Relaxed point defects in PdSi5S12K2 (P4/mbm)

Each is one defect in a periodic cell, named by the atoms that it adds and removes. Nearby atoms may have rearranged, and its site needn't be the most stable one. Unless it was free, the lattice is the bulk crystal's, which may come from another functional.

P in place of one S atom (K16PPd8S95Si40, atomic moments summing to 0.5 μB), loosely relaxed in r2SCAN:
160
Lattice="7.9896 7.9896 0 -7.9896 7.9896 0 0 0 34.6266" pbc="T T T"
S -2.851 6.847 0.001
S 5.137 6.845 -0.001
S -5.138 9.132 0.001
S 2.851 9.132 -0.001
S -1.143 10.841 0.002
S 1.143 13.127 0.002
Si -0.001 3.994 1.389
Si -3.995 7.99 1.396
Si 3.992 7.987 1.393
Si 0 11.984 1.397
S 1.138 2.853 2.779
S -1.141 5.134 2.778
S -5.135 6.849 2.786
S 2.85 6.847 2.783
S -2.854 9.13 2.786
S 5.131 9.125 2.787
S 1.14 10.844 2.787
S -1.14 13.124 2.788
Si -0.003 3.992 4.27
Si -3.995 7.99 4.275
Si 3.989 7.984 4.272
Si 0.001 11.985 4.278
K 0.001 0 4.476
K -3.994 3.998 4.471
K -0.007 7.989 4.471
K -3.996 11.977 4.473
S -1.161 2.835 5.549
S 1.156 5.15 5.549
S -2.838 6.832 5.557
S 5.142 6.827 5.56
S -5.154 9.146 5.556
S 2.833 9.14 5.56
S -1.154 10.83 5.564
S 1.159 13.143 5.558
Pd -0.002 3.994 7.257
Pd -4.001 7.985 7.261
Pd 3.984 7.979 7.276
Pd 0.004 11.988 7.267
S 1.159 5.15 8.949
S -1.152 2.845 8.968
S -2.844 6.833 8.968
S 5.165 6.866 8.965
S -5.153 9.141 8.969
S 2.874 9.167 8.964
S -1.152 10.839 8.974
S 1.162 13.147 8.972
K -0.024 7.998 10.023
K -3.99 11.959 10.044
K 0.007 0.017 10.108
K -3.977 4.005 10.111
Si 0.007 4.003 10.247
Si -3.992 7.993 10.255
Si 3.992 7.99 10.299
Si 0.006 11.993 10.258
S 1.147 2.865 11.738
S -1.129 5.146 11.736
P 2.784 6.785 11.74
S -5.131 6.854 11.746
S -2.851 9.132 11.744
S 1.145 10.851 11.746
S -1.134 13.131 11.748
S 5.145 9.138 11.759
Si 0.012 4.01 13.131
Si -3.99 7.994 13.137
Si 3.99 7.985 13.148
Si 0.005 11.99 13.14
S -1.135 2.868 14.521
S 1.153 5.151 14.527
S -2.849 6.85 14.529
S -5.135 9.135 14.529
S -1.139 10.845 14.528
S 1.148 13.13 14.534
S 5.173 6.875 14.559
S 2.882 9.169 14.561
Si 0.008 4.007 15.917
Si -3.994 7.99 15.924
Si 4.02 8.014 15.938
Si 0.002 11.986 15.927
S 1.15 2.862 17.31
S -1.135 5.149 17.311
S -5.137 6.847 17.314
S 2.87 6.865 17.326
S -2.852 9.133 17.316
S 5.158 9.15 17.343
S 1.143 10.841 17.318
S -1.143 13.127 17.318
Si 0.007 4.003 18.701
Si -3.995 7.989 18.707
Si 4.008 8 18.72
Si 0 11.984 18.709
S -1.137 2.859 20.094
S 1.148 5.143 20.1
S -2.852 6.847 20.101
S 5.145 6.852 20.117
S -5.138 9.132 20.101
S 2.859 9.138 20.117
S -1.143 10.842 20.104
S 1.143 13.127 20.104
Si 0.003 3.998 21.49
Si -3.995 7.99 21.493
Si 4 7.992 21.506
Si 0 11.984 21.496
S 1.14 2.856 22.882
S -1.138 5.135 22.882
S -5.135 6.85 22.884
S 2.857 6.851 22.894
S -2.855 9.13 22.884
S 5.138 9.131 22.899
S 1.14 10.844 22.887
S -1.14 13.124 22.887
Si 0 3.995 24.371
Si -3.995 7.99 24.372
Si 3.996 7.989 24.382
Si 0.001 11.985 24.375
K 3.994 3.995 24.561
K 0 7.989 24.56
K 7.988 7.989 24.561
K 3.994 11.983 24.56
S -1.155 2.84 25.657
S 1.155 5.15 25.657
S -2.838 6.833 25.655
S 5.152 6.83 25.663
S -5.152 9.146 25.655
S 2.836 9.146 25.662
S -1.156 10.828 25.658
S 1.158 13.141 25.657
Pd -0.001 3.994 27.364
Pd -3.992 7.991 27.359
Pd 3.993 7.988 27.364
Pd 0.002 11.985 27.361
S -1.158 2.837 29.068
S 1.157 5.152 29.068
S -2.838 6.834 29.067
S 5.152 6.833 29.07
S -5.151 9.146 29.066
S 2.838 9.146 29.069
S -1.156 10.829 29.067
S 1.157 13.141 29.069
K 0 0 30.149
K -3.995 3.995 30.149
K 3.995 3.994 30.149
K 0 7.99 30.148
Si 0 3.995 30.348
Si -3.995 7.99 30.35
Si 3.994 7.99 30.351
Si 0 11.984 30.351
S 1.141 2.854 31.838
S -1.141 5.136 31.838
S -5.135 6.85 31.841
S 2.854 6.849 31.841
S -2.855 9.129 31.841
S 5.135 9.129 31.842
S 1.14 10.844 31.842
S -1.14 13.124 31.842
Si 0 3.994 33.226
Si -3.995 7.989 33.231
Si 3.994 7.989 33.229
Si 0 11.984 33.232
S -1.144 2.851 34.621
S 1.143 5.137 34.621
